Relaxed structures: Fm-3m BaO(100) on I4/mmm Ba3In2O6(001)

5 cells of BaO(100) on 4 of Ba3In2O6(001), with [031] along [010]; the film is strained by −3.9% and −3.9% in the plane and +3.1% along its normal. The learned potential PET-MAD placed the film on the substrate, for up to three pairs of terminations. DFT then relaxed up to 6 Å on each side of the interface, with the rest of the substrate held and the rest of the film rigid, and the same atoms of each slab alone.

The interface (71 Ba, 24 In and 107 O atoms), relaxed in r2SCAN+rVV10:
202
Lattice="8.3855 0 0 0 8.3855 0 0 0 64" pbc="T T F"
O 2.092 2.101 6.967
O 6.285 2.101 6.967
O 2.092 6.294 6.967
O 6.285 6.294 6.967
Ba 0.002 4.19 7.288
Ba 4.194 4.19 7.288
Ba 0.002 8.383 7.288
Ba 4.194 8.383 7.288
In 2.096 2.098 9.026
In 6.289 2.098 9.026
In 2.096 6.29 9.026
In 6.289 6.29 9.026
O 2.096 0.001 9.427
O 6.288 0.001 9.427
O -0.001 2.096 9.424
O 4.192 2.096 9.424
O 2.096 4.193 9.427
O 6.288 4.193 9.427
O -0.001 6.288 9.424
O 4.192 6.288 9.424
Ba 4.192 4.191 11.235
Ba 8.384 4.191 11.235
Ba 4.192 8.384 11.235
Ba 8.384 8.384 11.235
O 2.096 0 13.049
O 6.289 0 13.049
O 0 2.096 13.049
O 4.193 2.096 13.049
O 2.096 4.193 13.049
O 6.289 4.193 13.049
O 0 6.289 13.049
O 4.193 6.289 13.049
In 2.096 2.096 13.443
In 6.289 2.096 13.443
In 2.096 6.289 13.443
In 6.289 6.289 13.443
Ba 0 0 15.187
Ba 4.193 0 15.187
Ba 0 4.193 15.187
Ba 4.193 4.193 15.187
O 2.096 2.096 15.525
O 6.289 2.096 15.525
O 2.096 6.289 15.525
O 6.289 6.289 15.525
O 0 0 17.733
O 4.193 0 17.733
O 0 4.193 17.733
O 4.193 4.193 17.733
Ba 2.096 2.096 18.071
Ba 6.289 2.096 18.071
Ba 2.096 6.289 18.071
Ba 6.289 6.289 18.071
In 0 0 19.815
In 4.193 0 19.815
In 0 4.193 19.815
In 4.193 4.193 19.815
O 2.096 0 20.209
O 6.289 0 20.209
O 0 2.096 20.209
O 4.193 2.096 20.209
O 2.096 4.193 20.209
O 6.289 4.193 20.209
O 0 6.289 20.209
O 4.193 6.289 20.209
Ba 2.096 2.096 22.015
Ba 6.289 2.096 22.015
Ba 2.096 6.289 22.015
Ba 6.289 6.289 22.015
O 2.096 0 23.821
O 6.289 0 23.821
O 0 2.096 23.821
O 4.193 2.096 23.821
O 2.096 4.193 23.821
O 6.289 4.193 23.821
O 0 6.289 23.821
O 4.193 6.289 23.821
In 0 0 24.215
In 4.193 0 24.215
In 0 4.193 24.215
In 4.193 4.193 24.215
Ba 2.096 2.096 25.96
Ba 6.289 2.096 25.96
Ba 2.096 6.289 25.96
Ba 6.289 6.289 25.96
O 0 0 26.297
O 4.193 0 26.297
O 0 4.193 26.297
O 4.193 4.193 26.297
O 2.096 2.096 28.506
O 6.289 2.096 28.506
O 2.096 6.289 28.506
O 6.289 6.289 28.506
Ba 0 0 28.843
Ba 4.193 0 28.843
Ba 0 4.193 28.843
Ba 4.193 4.193 28.843
In 2.096 2.096 30.588
In 6.289 2.096 30.588
In 2.096 6.289 30.588
In 6.289 6.289 30.588
O 2.096 0 30.982
O 6.289 0 30.982
O 0 2.096 30.982
O 4.193 2.096 30.982
O 2.096 4.193 30.982
O 6.289 4.193 30.982
O 0 6.289 30.982
O 4.193 6.289 30.982
Ba 0.001 0 32.79
Ba 0 4.193 32.773
Ba 4.193 4.193 32.798
Ba 4.193 8.384 32.773
O 4.218 2.051 34.533
O 2.052 4.168 34.534
O 6.334 4.217 34.537
O 4.168 6.333 34.538
O 6.311 0.026 34.659
O 0.027 2.074 34.664
O 8.36 6.311 34.662
O 2.075 8.358 34.668
In 2.149 2.103 35.012
In 6.283 2.148 35.01
In 2.104 6.237 35.015
In 6.238 6.282 35.013
Ba 8.382 8.381 36.583
Ba 4.201 0.008 36.67
Ba 0.005 4.183 36.67
Ba 4.192 4.195 36.959
O 2.293 2.009 37.069
O 6.382 2.282 37.067
O 1.993 6.084 37.07
O 6.095 6.397 37.069
O 4.188 4.201 39.484
Ba 3.207 1.714 39.864
Ba 6.674 3.224 39.872
Ba 1.699 5.182 39.862
Ba 5.165 6.689 39.87
Ba 8.376 0.011 40.16
O 5.804 0.782 40.178
O 0.768 2.585 40.173
O 7.608 5.825 40.18
O 2.563 7.622 40.175
O 8.378 0.01 42.672
O 3.312 1.745 42.744
O 6.642 3.329 42.732
O 1.73 5.074 42.748
O 5.058 6.658 42.736
Ba 5.808 0.829 42.802
Ba 0.814 2.579 42.8
Ba 4.185 4.202 42.777
Ba 7.559 5.826 42.802
Ba 2.562 7.575 42.8
Ba 8.378 0.01 45.646
O 5.863 0.848 45.646
Ba 3.347 1.687 45.646
O 0.832 2.525 45.646
Ba 6.701 3.364 45.646
O 4.186 4.202 45.646
Ba 1.67 5.041 45.646
O 7.54 5.879 45.646
Ba 5.024 6.718 45.646
O 2.509 7.556 45.646
O 8.378 0.01 48.489
Ba 5.863 0.848 48.489
O 3.347 1.687 48.489
Ba 0.832 2.525 48.489
O 6.701 3.364 48.489
Ba 4.186 4.202 48.489
O 1.67 5.041 48.489
Ba 7.54 5.879 48.489
O 5.024 6.718 48.489
Ba 2.509 7.556 48.489
Ba 8.378 0.01 51.332
O 5.863 0.848 51.332
Ba 3.347 1.687 51.332
O 0.832 2.525 51.332
Ba 6.701 3.364 51.332
O 4.186 4.202 51.332
Ba 1.67 5.041 51.332
O 7.54 5.879 51.332
Ba 5.024 6.718 51.332
O 2.509 7.556 51.332
Ba 5.862 0.849 54.189
Ba 0.831 2.526 54.189
Ba 4.185 4.203 54.189
Ba 7.539 5.88 54.189
Ba 2.508 7.557 54.189
O 8.375 0.013 54.261
O 3.343 1.69 54.261
O 6.697 3.367 54.261
O 1.666 5.044 54.261
O 5.02 6.721 54.261
O 5.862 0.842 56.831
O 0.83 2.519 56.831
O 4.184 4.196 56.831
O 7.539 5.873 56.831
O 2.507 7.55 56.831
Ba 8.379 0.007 57.023
Ba 3.348 1.684 57.023
Ba 6.702 3.361 57.023
Ba 1.671 5.038 57.023
Ba 5.025 6.715 57.023

The strained slab of Fm-3m BaO(100) alone (35 Ba and 35 O atoms), relaxed in r2SCAN+rVV10:
70
Lattice="8.3855 0 0 0 8.3855 0 0 0 30.24" pbc="T T F"
Ba 8.383 0.005 6.596
Ba 3.351 1.682 6.596
Ba 6.705 3.359 6.596
Ba 1.674 5.036 6.596
Ba 5.028 6.713 6.596
O 5.867 0.843 6.777
O 0.836 2.52 6.777
O 4.19 4.197 6.777
O 7.544 5.874 6.777
O 2.513 7.551 6.777
O 8.382 0.005 9.305
O 3.351 1.683 9.305
O 6.705 3.36 9.305
O 1.674 5.037 9.305
O 5.028 6.714 9.305
Ba 5.867 0.844 9.421
Ba 0.836 2.521 9.421
Ba 4.19 4.198 9.421
Ba 7.544 5.875 9.421
Ba 2.513 7.553 9.421
Ba 8.384 0.007 12.277
O 5.869 0.845 12.277
Ba 3.353 1.684 12.277
O 0.837 2.522 12.277
Ba 6.707 3.361 12.277
O 4.191 4.199 12.277
Ba 1.676 5.038 12.277
O 7.546 5.877 12.277
Ba 5.03 6.715 12.277
O 2.514 7.554 12.277
O 8.384 0.007 15.12
Ba 5.869 0.845 15.12
O 3.353 1.684 15.12
Ba 0.837 2.522 15.12
O 6.707 3.361 15.12
Ba 4.191 4.199 15.12
O 1.676 5.038 15.12
Ba 7.546 5.877 15.12
O 5.03 6.715 15.12
Ba 2.514 7.554 15.12
Ba 8.384 0.007 17.963
O 5.869 0.845 17.963
Ba 3.353 1.684 17.963
O 0.837 2.522 17.963
Ba 6.707 3.361 17.963
O 4.191 4.199 17.963
Ba 1.676 5.038 17.963
O 7.546 5.877 17.963
Ba 5.03 6.715 17.963
O 2.514 7.554 17.963
Ba 5.868 0.846 20.82
Ba 0.836 2.523 20.82
Ba 4.191 4.2 20.82
Ba 7.545 5.878 20.82
Ba 2.513 7.555 20.82
O 8.38 0.01 20.891
O 3.349 1.687 20.891
O 6.703 3.364 20.891
O 1.672 5.041 20.891
O 5.026 6.718 20.891
O 5.867 0.839 23.461
O 0.836 2.516 23.461
O 4.19 4.193 23.461
O 7.544 5.87 23.461
O 2.513 7.547 23.461
Ba 0 0.004 23.654
Ba 3.354 1.681 23.654
Ba 6.708 3.358 23.654
Ba 1.677 5.035 23.654
Ba 5.031 6.712 23.654
